Relaxed structures: Pnma Co2Si(100) on I41/amd YSi2(001)

5 cells of Co2Si(100) on 8 of YSi2(001), with [011] along [010]; the film is strained by +1.3% and −3.4% in the plane and +1.2% along its normal. The learned potential PET-MAD placed the film on the substrate, for up to three pairs of terminations. DFT then relaxed up to 6 Å on each side of the interface, with the rest of the substrate held and the rest of the film rigid, and the same atoms of each slab alone.

The interface (100 Co, 114 Si and 32 Y atoms), relaxed in r2SCAN+rVV10:
246
Lattice="7.9054 0 0 0 15.8109 0 0 0 38.4" pbc="T T F"
Si 1.979 3.947 6.563
Si 5.932 3.947 6.563
Si 1.979 7.899 6.563
Si 5.932 7.899 6.563
Si 1.979 11.852 6.563
Si 5.932 11.852 6.563
Si 1.979 15.805 6.563
Si 5.932 15.805 6.563
Y 0.004 1.974 7.659
Y 3.957 1.974 7.659
Y 0.004 5.926 7.659
Y 3.957 5.926 7.659
Y 0.004 9.879 7.659
Y 3.957 9.879 7.659
Y 0.004 13.832 7.659
Y 3.957 13.832 7.659
Si 1.98 3.949 8.851
Si 5.932 3.949 8.851
Si 1.98 7.902 8.851
Si 5.932 7.902 8.851
Si 1.98 11.854 8.851
Si 5.932 11.854 8.851
Si 1.98 15.807 8.851
Si 5.932 15.807 8.851
Si 1.98 1.973 10.1
Si 5.933 1.973 10.1
Si 1.98 5.926 10.1
Si 5.933 5.926 10.1
Si 1.98 9.879 10.1
Si 5.933 9.879 10.1
Si 1.98 13.831 10.1
Si 5.933 13.831 10.1
Y 0 -0.001 11.291
Y 3.953 -0.001 11.291
Y 0 3.952 11.291
Y 3.953 3.952 11.291
Y 0 7.904 11.291
Y 3.953 7.904 11.291
Y 0 11.857 11.291
Y 3.953 11.857 11.291
Si 1.976 1.976 12.409
Si 5.929 1.976 12.409
Si 1.976 5.929 12.409
Si 5.929 5.929 12.409
Si 1.976 9.882 12.409
Si 5.929 9.882 12.409
Si 1.976 13.835 12.409
Si 5.929 13.835 12.409
Si 0 1.976 13.66
Si 3.953 1.976 13.66
Si 0 5.929 13.66
Si 3.953 5.929 13.66
Si 0 9.882 13.66
Si 3.953 9.882 13.66
Si 0 13.835 13.66
Si 3.953 13.835 13.66
Y 2.015 0.011 14.733
Y 5.922 0.021 14.737
Y 1.995 3.978 14.669
Y 5.904 3.983 14.703
Y 1.982 7.891 14.797
Y 5.872 7.866 14.829
Y 5.908 11.843 14.778
Y 1.992 11.856 14.809
Si 7.859 13.863 15.95
Si 0.037 2.311 15.972
Si 3.949 2.323 16.043
Si 7.824 9.784 16.012
Si 3.942 9.928 16.045
Si 4.03 13.782 16.006
Si 3.903 5.651 16.157
Si 0.011 5.158 16.48
Si 0.047 0.09 17.004
Si 7.887 7.618 17.037
Si 3.987 0.073 17.054
Si 7.864 11.862 17.088
Si 3.873 7.871 17.223
Si 3.921 11.871 17.437
Y 5.99 1.811 17.958
Y 2.024 14.055 18.045
Y 1.982 2.008 18.109
Si 4.053 3.918 18.125
Y 1.869 9.816 18.219
Y 5.817 6.051 18.348
Y 5.867 9.89 18.445
Y 5.952 13.898 18.403
Y 1.968 5.965 18.527
Si 7.716 3.989 18.607
Si 0.045 11.956 19.436
Si 7.782 7.897 19.476
Si 0.091 15.76 19.542
Si 4.125 0.062 19.719
Co 5.582 3.501 19.91
Si 3.794 8.254 19.991
Si 2.761 12.262 20.031
Si 7.875 2.272 20.276
Si 3.552 4.323 20.438
Co 0.102 9.976 20.442
Co 2.122 0.698 20.461
Co 0.822 13.771 20.496
Co 5.875 7.434 20.558
Co 6.078 0.923 20.657
Co 7.699 4.469 20.772
Co 4.256 13.821 20.756
Co 1.584 7.856 20.877
Co 2.757 10.231 20.92
Co 6.611 12.444 21.199
Si 4.045 2.095 21.441
Co 1.904 3.075 21.42
Co 3.624 6.389 21.351
Si 5.687 5.322 21.551
Co 5.125 9.543 21.612
Si 1.648 5.405 21.736
Si 4.615 11.661 21.701
Si 6.311 14.609 21.745
Co 0.256 0.022 21.811
Si 0.783 11.628 21.827
Si 7.199 8.547 21.93
Si 2.366 14.764 21.855
Co 6.049 3.086 22.221
Co 4.338 -0.001 22.261
Co 7.587 6.41 22.305
Si 3.35 8.433 22.425
Co 2.667 12.603 22.35
Si 0.204 2.09 22.601
Co 1.249 9.503 22.593
Co 3.78 4.253 22.792
Co 2.222 1.067 22.957
Co 5.358 7.378 22.954
Co 6.94 10.606 22.96
Co 0.452 13.693 22.951
Co 4.963 13.456 23.228
Co 6.447 0.806 23.331
Co 0.319 4.157 23.286
Co 1.824 7.111 23.333
Co 3.419 10.442 23.387
Co 4.356 2.003 23.812
Co 5.943 5.102 23.866
Co 2.782 14.605 24.021
Si 2.31 3.043 24.089
Si 3.872 6.126 24.112
Co 7.542 8.313 24.106
Si 5.445 9.341 24.102
Co 1.17 11.484 24.074
Si 0.703 15.639 24.15
Si 6.955 12.506 24.163
Si 6.254 2.984 24.536
Si 7.806 6.163 24.576
Si 3.09 12.495 24.626
Si 4.644 15.669 24.552
Co 0.426 1.982 24.805
Co 1.998 5.13 24.798
Co 3.582 8.279 24.76
Si 1.503 9.345 24.767
Co 5.137 11.453 24.796
Co 6.695 14.628 24.767
Co 4.197 4.026 25.32
Co 2.627 0.891 25.355
Co 5.752 7.17 25.363
Co 7.298 10.389 25.39
Co 0.987 13.549 25.377
Co 6.13 1.079 25.781
Co 7.711 4.242 25.76
Co 1.414 7.366 25.788
Co 3.014 10.574 25.813
Co 4.573 13.735 25.764
Co 2.016 3.145 26.417
Co 3.597 6.307 26.417
Co 5.179 9.469 26.417
Co 6.76 12.631 26.417
Co 0.435 15.794 26.417
Si 4.096 2.099 26.555
Si 5.677 5.261 26.555
Si 7.258 8.424 26.555
Si 0.934 11.586 26.555
Si 2.515 14.748 26.555
Si 0.143 2.104 27.039
Si 1.724 5.266 27.039
Si 3.305 8.428 27.039
Si 4.886 11.59 27.039
Si 6.467 14.752 27.039
Co 5.967 3.141 27.191
Co 7.548 6.303 27.191
Co 1.224 9.465 27.191
Co 2.805 12.627 27.191
Co 4.386 15.789 27.191
Co 2.228 1.059 27.791
Co 3.81 4.221 27.791
Co 5.391 7.383 27.791
Co 6.972 10.545 27.791
Co 0.647 13.707 27.791
Co 6.533 0.884 28.2
Co 0.209 4.046 28.2
Co 1.79 7.208 28.2
Co 3.371 10.37 28.2
Co 4.952 13.533 28.2
Co 4.379 1.959 28.842
Co 5.96 5.122 28.842
Co 7.541 8.284 28.842
Co 1.217 11.446 28.842
Co 2.798 14.608 28.842
Si 2.297 3.001 28.91
Si 3.878 6.163 28.91
Si 5.459 9.326 28.91
Si 7.04 12.488 28.91
Si 0.716 15.65 28.91
Co 0.421 1.963 29.537
Si 6.222 3.016 29.499
Co 2.002 5.125 29.537
Si 7.803 6.178 29.499
Co 3.584 8.287 29.537
Si 1.479 9.34 29.499
Co 5.165 11.449 29.537
Si 3.06 12.502 29.499
Co 6.746 14.611 29.537
Si 4.641 15.664 29.499
Co 2.555 0.896 30.232
Co 4.136 4.058 30.232
Co 5.718 7.22 30.232
Co 7.299 10.382 30.232
Co 0.974 13.544 30.232
Co 6.238 1.031 30.626
Co 7.819 4.193 30.626
Co 1.495 7.355 30.626
Co 3.076 10.517 30.626
Co 4.657 13.679 30.626
Co 2.016 3.144 31.15
Co 3.597 6.306 31.15
Co 5.178 9.468 31.15
Co 6.759 12.63 31.15
Co 0.435 15.792 31.15
Si 4.134 2.082 31.262
Si 5.715 5.245 31.262
Si 7.296 8.407 31.262
Si 0.972 11.569 31.262
Si 2.553 14.731 31.262
Si 0.085 2.134 31.775
Si 1.666 5.296 31.775
Si 3.247 8.458 31.775
Si 4.828 11.62 31.775
Si 6.409 14.782 31.775
Co 5.987 3.133 31.892
Co 7.568 6.295 31.892
Co 1.244 9.458 31.892
Co 2.825 12.62 31.892
Co 4.406 15.782 31.892

The strained slab of Pnma Co2Si(100) alone (100 Co and 50 Si atoms), relaxed in r2SCAN+rVV10:
150
Lattice="7.9054 0 0 0 15.8109 0 0 0 25.6" pbc="T T F"
Co 2.278 1.049 7.229
Co 3.86 4.211 7.228
Co 5.44 7.373 7.228
Co 7.021 10.536 7.228
Co 0.697 13.697 7.228
Co 6.102 1.119 7.492
Co 7.682 4.278 7.493
Co 1.358 7.441 7.492
Co 2.94 10.605 7.493
Co 4.519 13.763 7.493
Si 4.087 2.121 8.075
Si 5.667 5.283 8.075
Si 7.249 8.445 8.074
Si 0.924 11.608 8.075
Si 2.505 14.769 8.074
Si 6.361 14.82 8.248
Co 0.423 0.001 8.344
Si 0.039 2.17 8.253
Co 2.006 3.164 8.344
Si 1.619 5.333 8.253
Co 3.586 6.326 8.343
Si 3.2 8.495 8.25
Co 5.167 9.487 8.344
Si 4.783 11.656 8.257
Co 6.748 12.651 8.344
Co 4.334 0.022 8.831
Co 5.916 3.184 8.833
Co 7.496 6.347 8.832
Co 1.172 9.509 8.832
Co 2.753 12.671 8.833
Co 2.215 1.081 9.508
Co 3.798 4.244 9.508
Co 5.378 7.405 9.508
Co 6.959 10.568 9.508
Co 0.635 13.73 9.508
Co 6.529 0.899 9.824
Co 0.205 4.062 9.825
Co 1.786 7.224 9.824
Co 3.367 10.386 9.825
Co 4.949 13.549 9.825
Co 4.349 1.99 10.466
Co 5.931 5.152 10.467
Co 7.511 8.314 10.466
Co 1.187 11.476 10.466
Co 2.768 14.639 10.466
Si 2.263 3.034 10.66
Si 3.844 6.196 10.66
Si 5.425 9.358 10.66
Si 7.006 12.521 10.66
Si 0.682 15.683 10.66
Si 6.242 3.02 11.077
Si 7.823 6.183 11.077
Si 1.499 9.344 11.076
Si 3.08 12.507 11.077
Si 4.661 15.669 11.076
Co 0.385 1.996 11.274
Co 1.966 5.159 11.274
Co 3.547 8.321 11.274
Co 5.128 11.483 11.273
Co 6.709 14.645 11.275
Co 2.587 0.894 11.873
Co 4.168 4.056 11.873
Co 5.749 7.218 11.873
Co 7.33 10.38 11.873
Co 1.006 13.543 11.873
Co 6.13 1.1 12.279
Co 7.711 4.262 12.279
Co 1.386 7.424 12.279
Co 2.967 10.586 12.279
Co 4.549 13.749 12.279
Co 0.418 0.006 12.916
Co 1.999 3.168 12.916
Co 3.58 6.33 12.916
Co 5.161 9.493 12.916
Co 6.742 12.655 12.916
Si 4.078 2.123 13.055
Si 5.66 5.285 13.055
Si 7.241 8.447 13.055
Si 0.916 11.609 13.055
Si 2.497 14.771 13.055
Si 0.125 2.127 13.538
Si 1.706 5.289 13.538
Si 3.287 8.451 13.538
Si 4.868 11.613 13.538
Si 6.45 14.776 13.538
Co 4.369 0.002 13.69
Co 5.95 3.164 13.69
Co 7.531 6.326 13.69
Co 1.207 9.489 13.69
Co 2.788 12.651 13.69
Co 2.211 1.082 14.291
Co 3.792 4.244 14.291
Co 5.373 7.406 14.291
Co 6.954 10.569 14.291
Co 0.63 13.731 14.291
Co 6.515 0.907 14.699
Co 0.191 4.069 14.699
Co 1.772 7.232 14.699
Co 3.353 10.394 14.699
Co 4.934 13.556 14.699
Co 4.362 1.983 15.341
Co 5.943 5.145 15.341
Co 7.524 8.307 15.341
Co 1.2 11.469 15.341
Co 2.781 14.631 15.341
Si 2.28 3.025 15.41
Si 3.861 6.187 15.41
Si 5.442 9.349 15.41
Si 7.023 12.511 15.41
Si 0.699 15.673 15.41
Co 0.404 1.986 16.036
Si 6.205 3.039 15.998
Co 1.985 5.148 16.036
Si 7.786 6.201 15.998
Co 3.566 8.31 16.036
Si 1.461 9.363 15.998
Co 5.147 11.472 16.036
Si 3.042 12.525 15.998
Co 6.728 14.635 16.036
Si 4.624 15.688 15.998
Co 2.538 0.919 16.731
Co 4.119 4.081 16.731
Co 5.7 7.243 16.731
Co 7.281 10.405 16.731
Co 0.957 13.568 16.731
Co 6.221 1.054 17.125
Co 7.802 4.216 17.125
Co 1.477 7.378 17.125
Co 3.058 10.54 17.125
Co 4.639 13.703 17.125
Co 0.417 0.005 17.649
Co 1.998 3.167 17.649
Co 3.579 6.329 17.649
Co 5.16 9.491 17.649
Co 6.742 12.653 17.649
Si 4.116 2.106 17.762
Si 5.698 5.268 17.762
Si 7.279 8.43 17.762
Si 0.954 11.592 17.762
Si 2.535 14.754 17.762
Si 0.067 2.157 18.274
Si 1.648 5.319 18.274
Si 3.229 8.481 18.274
Si 4.81 11.644 18.274
Si 6.392 14.806 18.274
Co 5.97 3.157 18.391
Co 7.551 6.319 18.391
Co 1.227 9.481 18.391
Co 2.808 12.643 18.391
Co 4.389 15.805 18.391

The interface (100 Co, 114 Si and 32 Y atoms), relaxed in r2SCAN+rVV10:
246
Lattice="7.9054 0 0 0 15.8109 0 0 0 40.32" pbc="T T F"
Si 1.979 3.947 7.4
Si 5.932 3.947 7.4
Si 1.979 7.899 7.4
Si 5.932 7.899 7.4
Si 1.979 11.852 7.4
Si 5.932 11.852 7.4
Si 1.979 15.805 7.4
Si 5.932 15.805 7.4
Y 0.004 1.974 8.496
Y 3.957 1.974 8.496
Y 0.004 5.926 8.496
Y 3.957 5.926 8.496
Y 0.004 9.879 8.496
Y 3.957 9.879 8.496
Y 0.004 13.832 8.496
Y 3.957 13.832 8.496
Si 1.98 3.949 9.688
Si 5.932 3.949 9.688
Si 1.98 7.902 9.688
Si 5.932 7.902 9.688
Si 1.98 11.854 9.688
Si 5.932 11.854 9.688
Si 1.98 15.807 9.688
Si 5.932 15.807 9.688
Si 1.98 1.973 10.937
Si 5.933 1.973 10.937
Si 1.98 5.926 10.937
Si 5.933 5.926 10.937
Si 1.98 9.879 10.937
Si 5.933 9.879 10.937
Si 1.98 13.831 10.937
Si 5.933 13.831 10.937
Y 0 -0.001 12.128
Y 3.953 -0.001 12.128
Y 0 3.952 12.128
Y 3.953 3.952 12.128
Y 0 7.904 12.128
Y 3.953 7.904 12.128
Y 0 11.857 12.128
Y 3.953 11.857 12.128
Si 1.976 1.976 13.246
Si 5.929 1.976 13.246
Si 1.976 5.929 13.246
Si 5.929 5.929 13.246
Si 1.976 9.882 13.246
Si 5.929 9.882 13.246
Si 1.976 13.835 13.246
Si 5.929 13.835 13.246
Si 0 1.976 14.498
Si 3.953 1.976 14.498
Si 0 5.929 14.498
Si 3.953 5.929 14.498
Si 0 9.882 14.498
Si 3.953 9.882 14.498
Si 0 13.835 14.498
Si 3.953 13.835 14.498
Y 1.982 0.018 15.646
Y 5.934 0.01 15.646
Y 1.988 3.948 15.633
Y 5.925 3.943 15.559
Y 1.968 7.917 15.629
Y 5.965 7.94 15.592
Y 1.993 11.844 15.688
Y 5.916 11.854 15.685
Si 4.076 1.989 16.843
Si 7.891 9.901 16.84
Si 3.963 13.813 16.843
Si 7.825 2.131 16.92
Si 7.754 5.858 16.869
Si 4.121 6.153 16.872
Si 7.9 13.94 16.856
Si 3.975 9.578 17.144
Si 4.132 4.05 18.006
Si 4.013 0.024 18.129
Si 7.82 7.888 18.129
Si 0.001 11.95 18.124
Si 7.84 0.104 18.164
Si 3.954 11.806 18.153
Si 7.773 4.029 18.52
Y 2.022 5.935 18.7
Y 2.035 1.979 18.898
Y 1.996 13.926 19.042
Y 5.874 13.868 19.108
Si 4.018 8.054 19.18
Y 1.856 9.978 19.161
Y 6.09 9.991 19.252
Y 5.903 2 19.582
Y 5.974 5.995 19.968
Si 3.551 3.954 20.349
Si 0.051 12.547 20.64
Si 0.36 0.328 20.683
Si 1.027 4.161 20.682
Si 4.018 11.298 20.668
Si 2.322 7.707 20.833
Si 0.101 8.746 21.095
Si 2.778 0.091 21.152
Co 4.027 9.067 21.343
Co 3.849 1.952 21.372
Co 7.015 14.615 21.518
Co 2.507 5.637 21.565
Co 5.836 12.173 21.591
Co 1.144 2.183 21.685
Co 1.556 14.104 21.942
Co 0.091 10.817 22.016
Co 4.78 4.359 22.116
Co 6.36 7.709 22.131
Si 5.216 0.24 22.19
Si 6.836 3.419 22.3
Si 3.576 13.068 22.319
Si 0.478 6.6 22.401
Si 2.129 9.885 22.387
Si 5.989 9.903 22.467
Si 4.491 6.585 22.644
Co 7.13 1.208 22.857
Si 2.899 3.313 22.896
Co 0.833 4.42 22.982
Co 4.031 10.935 23.017
Si 7.7 12.91 23.012
Si 1.345 0.316 23.093
Co 2.482 7.667 23.063
Co 5.487 13.963 23.12
Co 4.992 2.339 23.538
Co 6.551 5.558 23.468
Co 0.283 8.772 23.517
Co 1.824 11.955 23.537
Co 3.355 15.131 23.453
Co 4.651 8.581 23.867
Co 3.028 5.35 23.95
Co 6.172 11.648 24.007
Co 7.7 14.866 24.018
Co 1.311 2.275 24.113
Co 5.511 0.151 24.536
Co 7.1 3.333 24.567
Co 0.837 6.46 24.61
Co 2.44 9.647 24.618
Co 3.953 12.793 24.64
Si 5.042 4.343 24.688
Si 6.654 7.52 24.65
Si 0.34 10.67 24.724
Si 1.911 13.858 24.742
Si 3.471 1.192 24.767
Si 7.38 1.187 25.208
Si 1.085 4.355 25.294
Co 4.773 6.491 25.333
Si 2.698 7.52 25.304
Si 4.296 10.681 25.275
Si 5.829 13.839 25.317
Co 1.588 0.165 25.4
Co 3.171 3.31 25.373
Co 6.366 9.621 25.393
Co 0.029 12.795 25.387
Co 6.938 5.387 25.946
Co 5.374 2.216 25.966
Co 0.631 8.543 25.965
Co 2.196 11.704 25.984
Co 3.777 14.887 25.968
Co 2.619 5.569 26.406
Co 4.213 8.74 26.398
Co 5.788 11.894 26.429
Co 7.344 15.075 26.424
Co 1.004 2.408 26.453
Co 3.214 1.324 27.028
Co 4.797 4.486 26.988
Co 6.382 7.634 26.985
Co 0.055 10.803 27.018
Co 1.632 13.971 27.019
Si 5.285 0.284 27.167
Si 6.866 3.447 27.167
Si 0.541 6.609 27.167
Si 2.122 9.771 27.167
Si 3.704 12.933 27.167
Si 1.332 0.284 27.66
Si 2.913 3.446 27.66
Si 4.494 6.608 27.66
Si 6.076 9.771 27.66
Si 7.657 12.933 27.66
Co 7.158 1.33 27.799
Co 0.834 4.492 27.799
Co 2.415 7.654 27.799
Co 3.996 10.817 27.799
Co 5.577 13.979 27.799
Co 4.999 2.406 28.393
Co 6.58 5.568 28.393
Co 0.256 8.73 28.393
Co 1.837 11.892 28.393
Co 3.418 15.055 28.393
Co 1.39 2.233 28.82
Co 2.971 5.395 28.82
Co 4.552 8.557 28.82
Co 6.133 11.72 28.82
Co 7.714 14.882 28.82
Co 5.561 0.148 29.457
Si 3.477 1.19 29.511
Co 7.142 3.311 29.457
Si 5.059 4.353 29.511
Co 0.818 6.473 29.457
Si 6.64 7.515 29.511
Co 2.399 9.635 29.457
Si 0.315 10.677 29.511
Co 3.98 12.797 29.457
Si 1.896 13.839 29.511
Si 7.44 1.185 30.093
Si 1.116 4.347 30.093
Si 2.697 7.51 30.093
Si 4.278 10.672 30.093
Si 5.859 13.834 30.093
Co 1.615 0.145 30.159
Co 3.196 3.307 30.159
Co 4.777 6.469 30.159
Co 6.358 9.631 30.159
Co 0.034 12.794 30.159
Co 5.359 2.227 30.794
Co 6.94 5.389 30.794
Co 0.615 8.551 30.794
Co 2.196 11.713 30.794
Co 3.778 14.875 30.794
Co 1.101 2.379 31.267
Co 2.682 5.541 31.267
Co 4.263 8.703 31.267
Co 5.844 11.865 31.267
Co 7.425 15.027 31.267
Co 3.207 1.327 31.759
Co 4.788 4.489 31.759
Co 6.369 7.651 31.759
Co 0.044 10.813 31.759
Co 1.625 13.975 31.759
Si 5.25 0.305 32.096
Si 6.831 3.467 32.096
Si 0.507 6.63 32.096
Si 2.088 9.792 32.096
Si 3.669 12.954 32.096
Si 1.312 0.299 32.478
Co 7.172 1.321 32.49
Si 2.893 3.461 32.478
Co 0.847 4.483 32.49
Si 4.474 6.623 32.478
Co 2.428 7.645 32.49
Si 6.055 9.786 32.478
Co 4.009 10.807 32.49
Si 7.636 12.948 32.478
Co 5.59 13.97 32.49
Co 4.949 2.431 33.044
Co 6.53 5.593 33.044
Co 0.205 8.756 33.044
Co 1.786 11.918 33.044
Co 3.367 15.08 33.044

The strained slab of Pnma Co2Si(100) alone (100 Co and 50 Si atoms), relaxed in r2SCAN+rVV10:
150
Lattice="7.9054 0 0 0 15.8109 0 0 0 25.6" pbc="T T F"
Co 1.004 2.466 7.14
Co 2.584 5.627 7.14
Co 4.166 8.79 7.14
Co 5.747 11.951 7.14
Co 7.328 15.114 7.14
Si 5.295 0.32 7.695
Co 3.237 1.348 7.704
Si 6.876 3.482 7.696
Co 4.819 4.51 7.704
Si 0.551 6.645 7.695
Co 6.399 7.672 7.704
Si 2.132 9.807 7.695
Co 0.075 10.835 7.704
Si 3.714 12.969 7.696
Co 1.656 13.996 7.704
Si 1.325 0.328 8.087
Si 2.907 3.49 8.089
Si 4.486 6.653 8.086
Si 6.069 9.814 8.09
Si 7.649 12.977 8.088
Co 7.203 1.343 8.462
Co 0.879 4.505 8.462
Co 2.46 7.667 8.461
Co 4.041 10.829 8.462
Co 5.622 13.992 8.462
Co 5.099 2.394 8.91
Co 6.68 5.556 8.909
Co 0.356 8.719 8.909
Co 1.937 11.881 8.91
Co 3.518 15.043 8.909
Co 1.437 2.249 9.405
Co 3.018 5.412 9.405
Co 4.599 8.574 9.405
Co 6.18 11.737 9.405
Co 7.762 14.899 9.405
Co 5.597 0.171 10.02
Co 7.178 3.333 10.02
Co 0.854 6.495 10.02
Co 2.435 9.657 10.02
Co 4.016 12.819 10.02
Si 3.517 1.21 10.088
Si 5.098 4.372 10.088
Si 6.679 7.535 10.088
Si 0.354 10.697 10.088
Si 1.935 13.859 10.088
Si 7.464 1.213 10.697
Si 1.14 4.375 10.697
Si 2.721 7.537 10.697
Si 4.302 10.699 10.697
Si 5.883 13.861 10.697
Co 1.637 0.174 10.756
Co 3.218 3.336 10.756
Co 4.799 6.498 10.756
Co 6.38 9.661 10.756
Co 0.056 12.823 10.756
Co 5.39 2.249 11.353
Co 6.971 5.412 11.353
Co 0.647 8.574 11.353
Co 2.228 11.736 11.353
Co 3.809 14.898 11.353
Co 1.067 2.435 11.823
Co 2.648 5.597 11.823
Co 4.229 8.759 11.823
Co 5.81 11.921 11.823
Co 7.391 15.083 11.823
Co 3.247 1.342 12.391
Co 4.828 4.504 12.391
Co 6.409 7.666 12.391
Co 0.084 10.828 12.391
Co 1.665 13.991 12.391
Si 5.316 0.308 12.558
Si 6.897 3.47 12.558
Si 0.573 6.632 12.558
Si 2.154 9.794 12.558
Si 3.735 12.956 12.558
Si 1.364 0.307 13.051
Si 2.945 3.469 13.051
Si 4.526 6.632 13.051
Si 6.107 9.794 13.051
Si 7.688 12.956 13.051
Co 7.189 1.353 13.191
Co 0.865 4.516 13.191
Co 2.446 7.678 13.191
Co 4.027 10.84 13.191
Co 5.609 14.002 13.191
Co 5.03 2.429 13.784
Co 6.612 5.591 13.784
Co 0.287 8.753 13.784
Co 1.868 11.916 13.784
Co 3.449 15.078 13.784
Co 1.421 2.256 14.211
Co 3.002 5.418 14.211
Co 4.583 8.581 14.211
Co 6.164 11.743 14.211
Co 7.745 14.905 14.211
Co 5.593 0.172 14.848
Co 7.174 3.334 14.848
Co 0.849 6.496 14.848
Co 2.43 9.658 14.848
Co 4.011 12.82 14.848
Si 3.509 1.214 14.903
Si 5.09 4.376 14.903
Si 6.671 7.538 14.903
Si 0.347 10.7 14.903
Si 1.928 13.863 14.903
Si 7.472 1.209 15.485
Si 1.147 4.371 15.485
Si 2.728 7.533 15.485
Si 4.31 10.695 15.485
Si 5.891 13.857 15.485
Co 1.647 0.168 15.551
Co 3.228 3.33 15.551
Co 4.809 6.493 15.551
Co 6.39 9.655 15.551
Co 0.065 12.817 15.551
Co 5.39 2.25 16.186
Co 6.971 5.412 16.186
Co 0.647 8.574 16.186
Co 2.228 11.736 16.186
Co 3.809 14.899 16.186
Co 1.132 2.402 16.658
Co 2.713 5.564 16.658
Co 4.294 8.726 16.658
Co 5.875 11.889 16.658
Co 7.457 15.051 16.658
Co 3.238 1.35 17.151
Co 4.819 4.512 17.151
Co 6.4 7.674 17.151
Co 0.076 10.836 17.151
Co 1.657 13.999 17.151
Si 5.282 0.329 17.487
Si 6.863 3.491 17.487
Si 0.538 6.653 17.487
Si 2.119 9.815 17.487
Si 3.701 12.977 17.487
Si 1.344 0.322 17.869
Co 7.203 1.344 17.881
Si 2.925 3.484 17.869
Co 0.879 4.506 17.881
Si 4.506 6.647 17.869
Co 2.46 7.668 17.881
Si 6.087 9.809 17.869
Co 4.041 10.831 17.881
Si 7.668 12.971 17.869
Co 5.622 13.993 17.881
Co 4.98 2.455 18.435
Co 6.561 5.617 18.435
Co 0.237 8.779 18.435
Co 1.818 11.941 18.435
Co 3.399 15.103 18.435
